Relaxed crystal structures

K2CrBr4 (P4/mmm), relaxed in r2SCAN+rVV10:
{"group": "P4/mmm", "cell": {"a": 7.502, "c": 4.154}, "sites": [["K", "2e", 0, 0.5, 0.5], ["Cr", "1a", 0, 0, 0], ["Br", "4j", 0.2357, 0.2357, 0]]}

KCrBr3 (Pnma), relaxed in r2SCAN+rVV10:
{"group": "Pnma", "cell": {"a": 7.356, "b": 10.392, "c": 7.195}, "sites": [["K", "4c", 0.0569, 0.25, 0.9828], ["Cr", "4b", 0, 0, 0.5], ["Br", "4c", 0.4984, 0.25, 0.0628], ["Br", "8d", 0.2942, 0.0313, 0.7055]]}

FeCrBr6 (R3), relaxed in r2SCAN+rVV10:
{"group": "R3", "cell": {"a": 6.371, "c": 18.308}, "sites": [["Cr", "3a", 0, 0, 0.1665], ["Fe", "3a", 0, 0, 0.8337], ["Br", "9b", 0.3297, 0.3116, 0.0877], ["Br", "9b", 0.6614, 0.6833, 0.9123]]}

FeCrBr6 (Fdd2), relaxed in r2SCAN+rVV10:
{"group": "Fdd2", "cell": {"a": 7.432, "b": 10.469, "c": 22.027}, "sites": [["Cr", "8a", 0, 0, 0.0833], ["Fe", "8a", 0, 0, 0.9161], ["Br", "16b", 0.2323, 0.0029, 0.001], ["Br", "16b", -0.0001, 0.2392, 0.0876], ["Br", "16b", 0.2455, 0.0076, 0.1612]]}

CuCrBr5 (C2/m), relaxed in r2SCAN+rVV10:
{"group": "C2/m", "cell": {"a": 6.629, "b": 17.877, "c": 6.6, "beta": 113.18}, "sites": [["Cu", "4g", 0, 0.1983, 0], ["Cr", "4g", 0, 0.399, 0], ["Br", "4i", 0.7258, 0, 0.2512], ["Br", "8j", 0.7299, 0.2013, 0.2458], ["Br", "8j", 0.7585, 0.3966, 0.2138]]}
